Relaxed structures from a DFT study of CH3CHC(O)CCHC adsorbed on Mo(110)

They can include metastable forms and reference structures, such as a clean host or a free molecule. Learned potentials proposed many of the starting structures, and made any amorphous part.

A slab (C6H5Mo64O), relaxed in rev-vdW-DF2 with the first 32 atoms held:
76
Lattice="10.9074 0 0 -3.6358 10.2836 0 0 0 25" pbc="T T F"
Mo 0 0 6
Mo 2.727 0 6
Mo 5.454 0 6
Mo 8.181 0 6
Mo -0.909 2.571 6
Mo 1.818 2.571 6
Mo 4.545 2.571 6
Mo 7.272 2.571 6
Mo -1.818 5.142 6
Mo 0.909 5.142 6
Mo 3.636 5.142 6
Mo 6.363 5.142 6
Mo -2.727 7.713 6
Mo 0 7.713 6
Mo 2.727 7.713 6
Mo 5.454 7.713 6
Mo 0.909 1.285 8.226
Mo 3.636 1.285 8.226
Mo 6.363 1.285 8.226
Mo 9.089 1.285 8.226
Mo 0 3.856 8.226
Mo 2.727 3.856 8.226
Mo 5.454 3.856 8.226
Mo 8.181 3.856 8.226
Mo -0.909 6.427 8.226
Mo 1.818 6.427 8.226
Mo 4.545 6.427 8.226
Mo 7.272 6.427 8.226
Mo -1.818 8.998 8.226
Mo 0.909 8.998 8.226
Mo 3.636 8.998 8.226
Mo 6.363 8.998 8.226
Mo -1.805 5.163 10.436
Mo -2.7 7.728 10.426
Mo 7.269 10.28 10.444
Mo 5.448 0 10.462
Mo 8.169 0.013 10.475
Mo 4.55 2.547 10.46
Mo 1.814 2.565 10.455
Mo 7.263 2.573 10.521
Mo 9.99 2.59 10.484
Mo 0.913 5.142 10.457
Mo 3.626 5.135 10.457
Mo 6.383 5.132 10.48
Mo 0.01 7.72 10.457
Mo 2.717 7.72 10.457
Mo 5.465 7.702 10.462
Mo -0.91 10.282 10.46
Mo 0.888 1.25 12.582
Mo 9.118 1.161 12.635
Mo 3.667 1.261 12.591
Mo 0.049 3.823 12.639
Mo 2.688 3.847 12.59
Mo 5.368 3.787 12.634
Mo -0.877 6.447 12.567
Mo 1.788 6.41 12.614
Mo -1.84 8.968 12.581
Mo 0.908 9.014 12.606
Mo 3.605 8.968 12.58
Mo 6.343 8.974 12.574
Mo 6.338 1.312 12.738
Mo 7.258 6.391 12.651
Mo 4.443 6.455 12.688
Mo 8.323 3.957 12.779
C 5.754 5.638 13.938
C 6.799 3.488 14.282
O 7.867 1.356 14.361
C 6.811 4.927 14.59
C 7.92 2.697 14.665
C 9.16 3.311 15.027
H 10.361 1.494 15.231
H 0.372 3.006 15.444
H 9.059 4.314 15.45
H 7.283 5.305 15.512
C -0.604 2.524 15.62
H -0.739 2.457 16.715

A slab (C6H5Mo64O), relaxed in rev-vdW-DF2 with the first 32 atoms held:
76
Lattice="10.9074 0 0 -3.6358 10.2836 0 0 0 25" pbc="T T F"
Mo 0 0 6
Mo 2.727 0 6
Mo 5.454 0 6
Mo 8.181 0 6
Mo -0.909 2.571 6
Mo 1.818 2.571 6
Mo 4.545 2.571 6
Mo 7.272 2.571 6
Mo -1.818 5.142 6
Mo 0.909 5.142 6
Mo 3.636 5.142 6
Mo 6.363 5.142 6
Mo -2.727 7.713 6
Mo 0 7.713 6
Mo 2.727 7.713 6
Mo 5.454 7.713 6
Mo 0.909 1.285 8.226
Mo 3.636 1.285 8.226
Mo 6.363 1.285 8.226
Mo 9.089 1.285 8.226
Mo 0 3.856 8.226
Mo 2.727 3.856 8.226
Mo 5.454 3.856 8.226
Mo 8.181 3.856 8.226
Mo -0.909 6.427 8.226
Mo 1.818 6.427 8.226
Mo 4.545 6.427 8.226
Mo 7.272 6.427 8.226
Mo -1.818 8.998 8.226
Mo 0.909 8.998 8.226
Mo 3.636 8.998 8.226
Mo 6.363 8.998 8.226
Mo 0.913 5.158 10.442
Mo 5.427 7.691 10.442
Mo 4.528 10.255 10.449
Mo 2.72 0.004 10.46
Mo 1.81 2.613 10.45
Mo 4.54 2.572 10.463
Mo 7.268 2.57 10.47
Mo 9.993 2.569 10.486
Mo -1.804 5.122 10.479
Mo 3.643 5.137 10.472
Mo 6.368 5.126 10.459
Mo -0.008 7.714 10.456
Mo 2.718 7.706 10.467
Mo 8.169 7.711 10.461
Mo 1.813 10.281 10.461
Mo 7.255 10.275 10.466
Mo 0.931 1.223 12.604
Mo 3.623 1.289 12.588
Mo 6.352 1.285 12.62
Mo 8.997 1.314 12.646
Mo 2.722 3.834 12.611
Mo 5.475 3.845 12.611
Mo 7.263 6.418 12.564
Mo -0.911 6.458 12.598
Mo 1.83 6.469 12.568
Mo 4.548 6.451 12.591
Mo 0.902 9.016 12.607
Mo 3.664 9.025 12.607
Mo 0.063 3.92 12.711
Mo 8.134 3.899 12.717
Mo -1.755 8.922 12.682
Mo 6.359 9.016 12.665
C -3.174 9.885 13.953
C -0.567 1.785 14.303
O 9.474 4.04 14.379
C -0.418 3.177 14.717
C 0.34 0.774 14.768
C 0.819 3.815 15.039
H 1.645 3.122 15.245
H 0.036 5.786 15.527
H 1 0.944 15.632
H 1.816 5.665 15.58
C 0.878 5.126 15.782
H 0.836 4.939 16.871

A slab (C6H5Mo64O), relaxed in rev-vdW-DF2 with the first 32 atoms held:
76
Lattice="10.9074 0 0 -3.6358 10.2836 0 0 0 25" pbc="T T F"
Mo 0 0 6
Mo 2.727 0 6
Mo 5.454 0 6
Mo 8.181 0 6
Mo -0.909 2.571 6
Mo 1.818 2.571 6
Mo 4.545 2.571 6
Mo 7.272 2.571 6
Mo -1.818 5.142 6
Mo 0.909 5.142 6
Mo 3.636 5.142 6
Mo 6.363 5.142 6
Mo -2.727 7.713 6
Mo 0 7.713 6
Mo 2.727 7.713 6
Mo 5.454 7.713 6
Mo 0.909 1.285 8.226
Mo 3.636 1.285 8.226
Mo 6.363 1.285 8.226
Mo 9.089 1.285 8.226
Mo 0 3.856 8.226
Mo 2.727 3.856 8.226
Mo 5.454 3.856 8.226
Mo 8.181 3.856 8.226
Mo -0.909 6.427 8.226
Mo 1.818 6.427 8.226
Mo 4.545 6.427 8.226
Mo 7.272 6.427 8.226
Mo -1.818 8.998 8.226
Mo 0.909 8.998 8.226
Mo 3.636 8.998 8.226
Mo 6.363 8.998 8.226
Mo -0.9 2.567 10.447
Mo 7.286 2.614 10.431
Mo 0.913 5.11 10.419
Mo -0.008 7.673 10.441
Mo -0.914 10.273 10.446
Mo 5.459 0.012 10.485
Mo 8.179 0.007 10.452
Mo 10.905 0.001 10.453
Mo 1.834 2.562 10.456
Mo 4.572 2.572 10.496
Mo 3.637 5.136 10.489
Mo -1.817 5.151 10.467
Mo 6.354 5.164 10.459
Mo 2.713 7.73 10.487
Mo 5.431 7.722 10.485
Mo 8.173 7.715 10.462
Mo 8.211 3.892 12.547
Mo 0.913 1.279 12.613
Mo 6.524 1.331 12.646
Mo 9.119 1.297 12.595
Mo 0.038 3.875 12.581
Mo 2.703 3.885 12.633
Mo -0.902 6.432 12.585
Mo 4.599 6.37 12.637
Mo 7.249 6.438 12.617
Mo -1.826 8.986 12.601
Mo 0.796 9.035 12.639
Mo 6.354 9.004 12.604
Mo 3.506 1.344 12.688
Mo 5.41 3.86 12.703
Mo 1.835 6.432 12.676
Mo 3.653 9.047 12.711
C 2.207 7.943 13.942
C 5.559 0.09 14.161
O 5.799 2.421 14.36
C 4.968 1.351 14.648
C 1.756 9.058 14.72
C 3.677 1.528 15.146
H 3.614 3.699 15.302
H 3.164 0.605 15.435
H 1.259 8.921 15.692
C 3.218 2.799 15.806
H 2.121 2.865 15.814
H 3.572 2.843 16.852

A slab (C6H5Mo64O), relaxed in rev-vdW-DF2 with the first 32 atoms held:
76
Lattice="10.9074 0 0 -3.6358 10.2836 0 0 0 25" pbc="T T F"
Mo 0 0 6
Mo 2.727 0 6
Mo 5.454 0 6
Mo 8.181 0 6
Mo -0.909 2.571 6
Mo 1.818 2.571 6
Mo 4.545 2.571 6
Mo 7.272 2.571 6
Mo -1.818 5.142 6
Mo 0.909 5.142 6
Mo 3.636 5.142 6
Mo 6.363 5.142 6
Mo -2.727 7.713 6
Mo 0 7.713 6
Mo 2.727 7.713 6
Mo 5.454 7.713 6
Mo 0.909 1.285 8.226
Mo 3.636 1.285 8.226
Mo 6.363 1.285 8.226
Mo 9.089 1.285 8.226
Mo 0 3.856 8.226
Mo 2.727 3.856 8.226
Mo 5.454 3.856 8.226
Mo 8.181 3.856 8.226
Mo -0.909 6.427 8.226
Mo 1.818 6.427 8.226
Mo 4.545 6.427 8.226
Mo 7.272 6.427 8.226
Mo -1.818 8.998 8.226
Mo 0.909 8.998 8.226
Mo 3.636 8.998 8.226
Mo 6.363 8.998 8.226
Mo 2.738 0.041 10.448
Mo 1.841 2.615 10.409
Mo 3.628 5.147 10.442
Mo 6.354 5.104 10.433
Mo 5.45 7.688 10.442
Mo 5.458 0.007 10.465
Mo -0.897 2.565 10.487
Mo 4.559 2.571 10.467
Mo 7.301 2.551 10.485
Mo 9.074 5.145 10.491
Mo 0.885 5.163 10.456
Mo -2.72 7.712 10.484
Mo -0.016 7.734 10.469
Mo 2.713 7.716 10.451
Mo -3.622 10.273 10.457
Mo 4.565 10.272 10.479
Mo 3.649 1.284 12.604
Mo 6.404 1.262 12.601
Mo 1.002 1.391 12.613
Mo 5.438 3.847 12.571
Mo 8.223 3.826 12.646
Mo -0.009 3.874 12.606
Mo 2.724 3.86 12.572
Mo 1.794 6.444 12.607
Mo 4.484 6.397 12.569
Mo 0.884 9.012 12.597
Mo 3.574 8.989 12.616
Mo 9.178 1.197 12.678
Mo 7.246 6.377 12.662
Mo 6.197 8.856 12.675
Mo -1.894 9.016 12.663
Mo -0.802 6.393 12.794
C -3.494 10.218 13.782
C 7.651 7.838 14.243
C 7.543 5.366 14.748
C 8.297 6.595 14.687
C -3.049 9.182 14.69
O -1.264 6.563 14.753
H 8.235 4.5 14.9
H 5.641 4.404 15.246
H 5.665 6.165 15.505
C 6.273 5.251 15.57
H -2.605 9.386 15.676
H 6.522 5.081 16.633

A slab (C6H5Mo64O), relaxed in rev-vdW-DF2 with the first 32 atoms held:
76
Lattice="10.9074 0 0 -3.6358 10.2836 0 0 0 25" pbc="T T F"
Mo 0 0 6
Mo 2.727 0 6
Mo 5.454 0 6
Mo 8.181 0 6
Mo -0.909 2.571 6
Mo 1.818 2.571 6
Mo 4.545 2.571 6
Mo 7.272 2.571 6
Mo -1.818 5.142 6
Mo 0.909 5.142 6
Mo 3.636 5.142 6
Mo 6.363 5.142 6
Mo -2.727 7.713 6
Mo 0 7.713 6
Mo 2.727 7.713 6
Mo 5.454 7.713 6
Mo 0.909 1.285 8.226
Mo 3.636 1.285 8.226
Mo 6.363 1.285 8.226
Mo 9.089 1.285 8.226
Mo 0 3.856 8.226
Mo 2.727 3.856 8.226
Mo 5.454 3.856 8.226
Mo 8.181 3.856 8.226
Mo -0.909 6.427 8.226
Mo 1.818 6.427 8.226
Mo 4.545 6.427 8.226
Mo 7.272 6.427 8.226
Mo -1.818 8.998 8.226
Mo 0.909 8.998 8.226
Mo 3.636 8.998 8.226
Mo 6.363 8.998 8.226
Mo 5.479 0.018 10.424
Mo 4.543 2.566 10.438
Mo 2.742 7.736 10.431
Mo 8.19 0.007 10.454
Mo 10.898 0.007 10.455
Mo 1.807 2.584 10.472
Mo 7.27 2.57 10.459
Mo 9.99 2.57 10.461
Mo 0.899 5.146 10.523
Mo 6.359 5.138 10.457
Mo 9.094 5.12 10.466
Mo 3.628 5.162 10.489
Mo 0.015 7.705 10.481
Mo 5.463 7.712 10.455
Mo 8.173 7.702 10.46
Mo -0.899 10.273 10.459
Mo 0.876 1.251 12.581
Mo 3.613 1.271 12.575
Mo 6.342 1.259 12.579
Mo 9.088 1.3 12.602
Mo 2.757 3.726 12.632
Mo 5.441 3.816 12.582
Mo 8.209 3.836 12.595
Mo 7.224 6.414 12.599
Mo 0.892 8.973 12.646
Mo 3.671 9.019 12.557
Mo 6.327 8.972 12.613
Mo -0.029 3.868 12.725
Mo -0.979 6.354 12.663
Mo 4.582 6.368 12.659
Mo -1.925 9.026 12.683
Mo 1.95 6.555 12.764
C -0.614 8.246 13.945
O 1.492 3.995 14.322
C 0.461 6.139 14.329
C 1.592 5.338 14.639
C 0.447 7.572 14.624
H 3.648 5.041 14.917
C 2.925 5.873 14.873
H 0.896 7.983 15.538
H 2.873 7.94 15.656
C 3.277 6.949 15.892
H 4.371 7.056 15.933
H 2.932 6.658 16.899
